Relaxed crystal structures

Cu2WO5 (C2/m), relaxed in r2SCAN+U:
{"group": "C2/m", "cell": {"a": 9.533, "b": 6.516, "c": 8.108, "beta": 121.23}, "sites": [["Cu", "4e", 0.25, 0.25, 0], ["Cu", "4i", 0.0574, 0, 0.1977], ["W", "4i", 0.0915, 0.5, 0.31], ["O", "4i", 0.1547, 0, 0.0342], ["O", "4i", 0.1804, 0.5, 0.1673], ["O", "4i", 0.2567, 0, 0.4404], ["O", "8j", 0.9639, 0.2753, 0.2484]]}

Fe2W2O9 (Cmc21), relaxed in r2SCAN+U:
{"group": "Cmc2_1", "cell": {"a": 24.892, "b": 5.47, "c": 5.37}, "sites": [["Fe", "8b", 0.2147, 0.1746, 0.0635], ["W", "8b", 0.0749, 0.2552, 0.9023], ["O", "8b", 0.2317, 0.1274, 0.4006], ["O", "8b", 0.1495, 0.2775, 0.9649], ["O", "4a", 0, 0.2169, 0.9546], ["O", "8b", 0.07, 0.4724, 0.2223], ["O", "8b", 0.0796, 0.9653, 0.1602]]}

Fe2W2O9 (Cmc21), relaxed in HSE06:
{"group": "Cmc2_1", "cell": {"a": 24.984, "b": 5.557, "c": 5.399}, "sites": [["Fe", "8b", 0.2157, 0.1659, 0.0635], ["W", "8b", 0.0744, 0.2514, 0.9223], ["O", "8b", 0.2357, 0.1263, 0.4035], ["O", "8b", 0.1485, 0.2421, 0.9868], ["O", "4a", 0, 0.2547, 0.9849], ["O", "8b", 0.0753, 0.5005, 0.2198], ["O", "8b", 0.0734, 0.9878, 0.2092]]}

Fe2WO6 (Aea2), relaxed in r2SCAN+U:
{"group": "Aea2", "cell": {"a": 5.602, "b": 17.51, "c": 5.348}, "sites": [["W", "4a", 0, 0, 0.907], ["Fe", "8b", 0.9162, 0.2005, 0.0675], ["O", "8b", 0.8804, 0.2271, 0.4133], ["O", "8b", 0.0011, 0.1064, 0.9697], ["O", "8b", 0.2557, 0.9998, 0.1949]]}

Fe2W2O9 (R-3c), relaxed in r2SCAN+U:
{"group": "R-3c", "cell": {"a": 4.971, "c": 39.72}, "sites": [["Fe", "12c", 0, 0, 0.3341], ["W", "12c", 0, 0, 0.0549], ["O", "36f", 0.3228, 0.005, 0.0275], ["O", "18e", 0.3919, 0, 0.25]]}

Fe2W2O9 (C2/c), relaxed in r2SCAN+U:
{"group": "C2/c", "cell": {"a": 22.018, "b": 4.921, "c": 5.538, "beta": 98.63}, "sites": [["Fe", "8f", 0.2994, 0.2258, 0.8613], ["W", "8f", 0.4199, 0.2487, 0.6036], ["O", "8f", 0.2757, 0.926, 0.6575], ["O", "8f", 0.3443, 0.5964, 0.1072], ["O", "8f", 0.3936, 0.9394, 0.4355], ["O", "8f", 0.4432, 0.5611, 0.8657], ["O", "4e", 0, 0.371, 0.25]]}

Fe2W2O9 (C2/c), relaxed in HSE06:
{"group": "C2/c", "cell": {"a": 21.988, "b": 5.131, "c": 5.597, "beta": 97.22}, "sites": [["Fe", "8f", 0.2972, 0.1904, 0.8551], ["W", "8f", 0.42, 0.2491, 0.6131], ["O", "8f", 0.2748, 0.9059, 0.6623], ["O", "8f", 0.344, 0.6243, 0.141], ["O", "8f", 0.3954, 0.9592, 0.4437], ["O", "8f", 0.4404, 0.5503, 0.8854], ["O", "4e", 0, 0.3558, 0.25]]}
